Relaxed structures: amorphous Fe65B25Si10

A learned potential made each cell by melting and quenching, and DFT then relaxed it at 0 K.

A cell of the glass, with its volume free (B24Fe63Si10), relaxed in r2SCAN:
97
Lattice="9.9529 0 0 0 9.9529 0 0 0 9.9529" pbc="T T T"
Fe 5.098 2.469 0.102
B 1.83 5.2 0.226
Fe 7.39 1.439 0.606
Fe 2.535 3.007 0.603
Fe 8.371 3.959 0.56
B 8.871 7.947 0.617
B 1.662 9.187 0.691
Fe 9.293 0.01 0.811
Fe 2.606 7.119 0.789
Si 0.111 2.274 0.935
Fe 0.027 6.11 0.899
Fe 7.274 6.625 0.887
Fe 3.113 0.54 1.404
B 2.97 5.04 1.543
Si 4.522 8.67 1.615
B 1.159 0.342 1.838
Fe 4.646 3.988 1.817
Fe 0.996 4.24 1.958
B 6.366 5.107 2.016
Fe 4.664 6.37 2.032
Fe 7.067 8.972 2.01
B 3.761 2.206 2.131
Fe 0.575 8.187 2.084
Fe 5.529 1.1 2.248
B 8.606 7.361 2.307
Fe 6.925 3.178 2.48
Si 8.512 5.211 2.599
B 0.006 1.17 2.753
Si 1.407 6.302 2.993
Fe 9.278 3.056 3.1
Fe 7.887 0.972 3.19
Fe 2.95 7.979 3.347
Fe 2.05 2.457 3.413
Fe 6.776 6.695 3.435
B 4.382 2.899 3.558
Si 9.241 9.227 3.6
Fe 1.618 0.03 3.82
Fe 5.193 8.522 3.838
Fe 2.997 4.753 3.862
Fe 3.929 0.81 4.009
B 6.229 0.251 4.069
Fe 5.41 4.657 4.093
B 1.006 8.063 4.144
Fe 9.199 6.847 4.331
Fe 0.507 4.713 4.426
Fe 6.081 2.199 4.597
B 8.039 2.443 4.59
Fe 7.672 4.535 4.731
Si 4.292 6.594 4.678
Fe 0.059 1.56 4.842
Fe 7.385 8.604 4.902
B 9.246 3.415 5.326
B 7.44 6.444 5.439
Si 3.334 8.938 5.546
Fe 3.948 2.944 5.613
Fe 1.687 6.789 5.667
Fe 9.943 8.841 5.786
Fe 7.903 0.714 5.944
Fe 5.46 0.027 5.995
Fe 2.323 1.183 6.029
B 5.862 3.827 5.964
Si 2.093 4.364 6.115
B 5.669 2.01 6.537
Fe 5.677 7.519 6.465
Fe 4.217 5.242 6.635
Fe 9.434 5.32 6.604
Fe 7.666 3 6.728
Fe 8.148 7.513 6.936
Fe 0.367 3.12 7.028
Si 0.28 0.847 7.069
Fe 6.8 5.317 7.135
B 6.972 9.155 7.214
B 0.211 7.346 7.356
Fe 1.767 8.89 7.381
Si 3.562 7.3 7.633
Fe 4.102 0.955 7.686
Fe 5.284 3.427 7.92
B 5.346 9.123 8.024
Fe 2.845 3.074 8.073
Fe 1.654 5.898 8.095
Fe 6.619 1.092 8.171
B 8.528 4.12 8.319
Fe 9.033 9.338 8.26
B 6.814 6.672 8.672
Fe 8.94 1.991 8.755
Fe 8.814 6.228 8.821
B 7.104 3.067 8.942
Fe 1.383 0.914 9.217
Fe 0.521 3.974 9.24
Fe 7.159 8.616 9.349
Fe 3.237 9.04 9.279
Fe 3.777 5.111 9.402
Fe 0.729 7.978 9.371
B 3.409 1.337 9.518
Fe 5.044 7.299 9.519
Fe 6.167 4.878 9.72
Fe 5.306 0.06 9.923

A cell of the glass, with its volume free (B26Fe67Si10), relaxed in r2SCAN:
103
Lattice="10.1384 0 0 0 10.1384 0 0 0 10.1384" pbc="T T T"
Fe 5.652 0.363 0.236
Fe 8.322 6.37 0.158
Fe 8.422 0.244 0.315
Fe 0.132 4.592 0.487
B 4.808 8.545 0.554
B 0.276 1.043 0.672
Fe 2.915 7.352 0.747
B 8.029 3.123 0.927
Fe 6.614 4.845 0.915
Si 3.634 1.469 1.135
Fe 0.865 9.043 1.076
Fe 4.019 5.11 1.234
B 7.028 1.689 1.301
B 1.787 5.613 1.292
Fe 5.171 3.036 1.421
Si 8.756 8.406 1.56
Fe 2.321 3.482 1.682
B 8.619 4.566 1.783
Fe 6.473 8.803 1.978
B 9.819 0.365 2.138
Fe 9.882 2.658 2.068
Fe 1.698 0.891 2.246
Fe 0.079 6.666 2.323
Fe 4.695 7.231 2.315
Fe 3.929 9.548 2.266
B 0.824 4.731 2.58
Fe 7.733 6.222 2.62
Fe 5.65 0.968 2.701
Fe 7.272 3.131 2.818
Si 2.219 8.062 2.904
Fe 7.98 0.553 2.952
B 3.892 3.917 3.063
Fe 2.769 5.742 3.245
Fe 5.619 5.157 3.453
Fe 3.587 1.905 3.591
B 5.387 3.039 3.57
B 6.212 7.285 3.6
Fe 0.195 9.206 3.699
Fe 1.73 3.525 3.939
Fe 9.171 4.3 3.881
Fe 8.112 8.353 3.888
B 9.014 6.505 4.209
Fe 0.139 1.561 4.347
B 8.246 2.188 4.281
B 4.488 0.243 4.395
Fe 2.469 10.039 4.38
Fe 0.694 5.833 4.562
Fe 6 9.081 4.707
Fe 6.22 1.552 4.878
Fe 4.418 6.971 4.884
Fe 4.205 3.736 5.183
Fe 1.983 7.708 5.216
Fe 7.216 6.613 5.251
Fe 8.431 0.169 5.385
Fe 7.251 3.778 5.379
Si 2.154 2.027 5.65
B 8.992 2.61 5.748
Si 2.616 5.301 5.73
Fe 9.583 7.82 5.883
Si 5.662 5.275 6.033
Si 0.629 9.871 6.044
Fe 0.581 3.824 6.08
Si 9.011 5.423 6.142
Fe 3.921 9.077 6.094
B 7.526 8.457 6.155
Fe 4.295 1.321 6.277
B 3.26 7.239 6.912
Fe 7.353 1.651 7.004
Fe 5.799 7.408 7.099
Fe 6.072 9.787 7.137
Fe 0.062 1.732 7.239
Si 5.591 3.174 7.192
Fe 1.03 6.148 7.326
Fe 1.834 8.533 7.529
Fe 2.278 0.78 7.638
Fe 2.97 3.335 7.613
Fe 4.07 5.564 7.646
Fe 8.563 3.576 7.662
Fe 8.479 9.492 7.718
B 4.127 0.002 7.943
Fe 8.418 6.966 7.901
B 10.086 8.128 8.027
Fe 6.881 5.217 8.253
Si 0.743 3.897 8.395
B 8.61 1.231 8.557
B 2.654 6.888 8.67
Fe 4.242 8.282 8.653
B 7.029 0.457 8.79
Fe 4.443 1.803 8.875
Fe 0.398 10.055 9.024
Fe 4.997 4.19 9.271
Fe 6.941 2.494 9.434
Fe 6.854 8.49 9.45
Fe 2.443 5.007 9.533
B 1.896 8.399 9.482
B 9.074 8.35 9.514
Fe 9.498 2.536 9.685
B 8.216 4.291 9.729
Fe 0.586 6.865 9.716
Fe 1.767 2.135 9.763
Fe 5.423 6.601 9.906
Fe 3.032 9.946 9.854
B 3.483 3.285 10.118

A cell of the glass, with its volume free (B24Fe63Si10), relaxed in r2SCAN:
97
Lattice="9.9702 0 0 0 9.9702 0 0 0 9.9702" pbc="T T T"
Fe 4.178 7.119 0.104
Si 3.924 9.823 0.066
Fe 0.647 2.288 0.195
B 2.099 3.679 0.208
Fe 8.019 1.563 0.478
B 6.398 7.814 0.549
B 7.376 9.415 0.467
Si 8.786 3.783 0.669
Fe 9.803 6.483 0.69
Fe 5.982 5.684 0.857
Fe 1.961 8.68 0.908
Fe 9.563 9.628 0.925
B 1.461 0.765 1.234
Si 5.699 1.529 1.171
B 2.827 4.495 1.506
Fe 5.681 9.3 1.606
B 4.103 5.558 1.735
Fe 0.763 4.47 1.767
Fe 2.204 6.615 1.968
Fe 8.053 7.908 1.952
Fe 2.214 2.565 2.142
Fe 4.576 3.352 2.095
Fe 7.929 5.44 2.072
Fe 3.413 0.516 2.215
B 0.353 7.875 2.229
Fe 9.76 1.944 2.462
Fe 7.215 2.994 2.511
Fe 7.689 0.452 2.597
Si 5.812 7.252 2.617
B 2.985 8.44 2.863
Fe 1.248 9.693 2.995
B 9.15 3.957 3.246
Fe 5.49 5.108 3.297
B 4.637 8.977 3.269
Fe 5.378 0.996 3.443
Fe 9.799 6.043 3.432
Fe 2.807 4.906 3.616
B 7.762 6.888 3.787
B 2.073 1.389 3.906
Fe 9.256 8.627 3.863
Fe 1.617 7.421 4.208
Fe 6.695 8.754 4.232
Fe 3.644 2.581 4.294
Fe 1.032 3.295 4.261
Fe 4.129 7.278 4.331
Fe 7.556 4.834 4.432
B 6.997 1.165 4.588
Si 0.141 0.888 4.678
Fe 8.548 2.509 4.747
Fe 5.989 2.97 4.701
Fe 3.221 9.718 4.729
B 9.45 4.512 4.959
Fe 6.318 6.578 5.387
Fe 4.675 4.835 5.483
B 2.934 5.995 5.469
Fe 8.83 7.03 5.625
Si 4.996 1.122 5.806
Fe 8.128 9.862 5.82
Fe 0.938 5.585 5.87
Fe 0.65 8.971 5.914
Si 2.621 3.925 6.015
Fe 2.134 1.586 6.077
B 6.48 4.181 6.28
Si 2.609 7.862 6.286
B 4.435 6.649 6.392
Fe 4.881 8.724 6.395
Si 0.247 3.318 6.612
Fe 7.224 2.03 6.681
Fe 8.41 4.867 6.833
B 6.304 0.041 7.193
Fe 0.01 0.971 7.154
Fe 7.117 7.827 7.231
Fe 4.663 3.117 7.321
B 9.073 8.624 7.27
B 1.957 9.832 7.292
Fe 2.967 5.723 7.645
Fe 3.797 0.671 7.802
Fe 5.636 5.405 7.848
B 6.841 3.695 7.946
Fe 9.84 6.778 7.852
B 4.885 7.352 7.963
Fe 2.148 2.919 8.177
Fe 7.998 0.079 8.445
Fe 8.731 2.787 8.449
Fe 3.041 8.435 8.407
Fe 5.999 1.574 8.707
Fe 0.578 9.026 8.731
Fe 0.553 4.66 8.888
Fe 5.731 8.976 8.901
Fe 7.859 5.406 9.065
B 6.246 6.92 9.073
B 9.618 0.928 9.178
Si 1.791 6.76 9.435
Fe 8.229 7.801 9.351
Fe 3.926 4.621 9.619
Fe 3.696 2.219 9.917
Fe 6.326 3.535 9.967

A cell of the glass, with its volume free (B26Fe67Si10), relaxed in r2SCAN:
103
Lattice="10.1328 0 0 0 10.1328 0 0 0 10.1328" pbc="T T T"
Fe 8.392 4.989 0.063
Fe 4.136 1.378 0.287
Fe 1.715 2.583 0.311
Fe 5.125 9.215 0.343
Fe 7.065 0.576 0.415
B 0.129 4.045 0.548
B 6.396 4.382 0.58
B 0.864 8.261 0.756
Si 2.577 4.653 0.859
B 8.463 7.107 0.891
Fe 1.344 0.194 0.97
Fe 9.415 2.007 1.13
Fe 9.156 9.191 1.179
Fe 0.186 6.218 1.315
Fe 2.856 8.289 1.271
Fe 6.688 6.185 1.355
Fe 7.014 2.778 1.817
Si 4.741 7.14 1.995
Si 8.845 4.296 2.145
Fe 4.873 4.734 2.138
Fe 6.83 8.587 2.105
Fe 5.44 0.996 2.316
B 1.29 1.815 2.329
Fe 3.311 2.8 2.294
B 4.7 9.203 2.384
Fe 0.999 3.852 2.463
Si 7.921 0.635 2.6
Fe 2.54 6.085 2.659
Fe 3.015 0.346 2.766
Fe 0.803 8.145 2.876
Fe 8.564 6.772 2.951
Fe 0.169 0.303 3.226
B 5.439 3.031 3.17
B 8.932 8.806 3.328
Fe 7.024 4.49 3.533
B 0.567 6.171 3.512
Fe 9.17 2.438 3.64
Fe 3.526 8.15 3.688
Fe 5.964 6.767 4.036
B 1.917 9.381 4.077
B 7.481 8.246 4.15
Fe 9.365 4.865 4.315
Fe 6.734 1.766 4.398
Fe 4.171 1.998 4.381
Fe 5.644 9.584 4.351
Fe 1.659 1.824 4.536
Fe 1.679 4.647 4.625
Si 3.804 5.823 4.699
Fe 8.337 10.094 4.865
Fe 1.751 7.182 5.12
B 0.072 3.267 5.248
Si 5.671 3.8 5.237
Fe 9.152 7.389 5.243
Fe 0.548 9.322 5.505
Fe 3.297 10.067 5.464
Fe 7.419 5.55 5.741
Fe 8.115 3.123 5.886
Fe 4.184 7.936 5.934
Fe 9.806 1.382 6.124
Fe 6.797 8.148 6.107
B 6.868 0.225 6.2
B 3.093 1.98 6.15
Fe 3.612 4.044 6.311
Fe 5.223 1.555 6.498
Fe 9.923 4.997 6.594
B 1.833 5.355 6.584
Fe 5.267 5.901 6.602
B 5.315 9.553 6.564
Fe 1.45 3.157 6.68
B 2.187 8.7 6.85
Fe 1.824 0.707 7.17
Fe 8.664 9.291 7.231
Fe 0.649 7.19 7.261
B 0.517 9.294 7.542
Fe 5.771 3.625 7.59
Si 8.224 6.904 7.592
Fe 3.055 6.739 7.66
Si 8.226 1.479 7.892
Si 7.969 4.417 7.875
Fe 3.926 9.938 8.091
Fe 3.47 2.43 8.185
Fe 5.326 7.887 8.153
Fe 6.452 0.051 8.263
B 4.244 4.904 8.254
B 1.39 2.258 8.473
Fe 2.167 4.47 8.613
B 5.354 1.802 8.721
Fe 9.777 3.194 8.813
Fe 6.25 5.601 8.949
Fe 0.034 0.663 9.041
Si 0.067 5.564 8.953
Fe 1.813 8.94 8.994
B 2.292 0.9 9.255
Fe 9.729 8.063 9.259
B 8.372 9.779 9.281
B 3.616 8.1 9.362
Fe 7.065 2.822 9.477
Fe 7.406 8.009 9.574
Fe 1.846 6.72 9.834
Fe 4.641 3.633 9.983
Fe 4.112 6.123 10.024
B 5.697 7.302 10.126
B 3.219 9.783 10.109
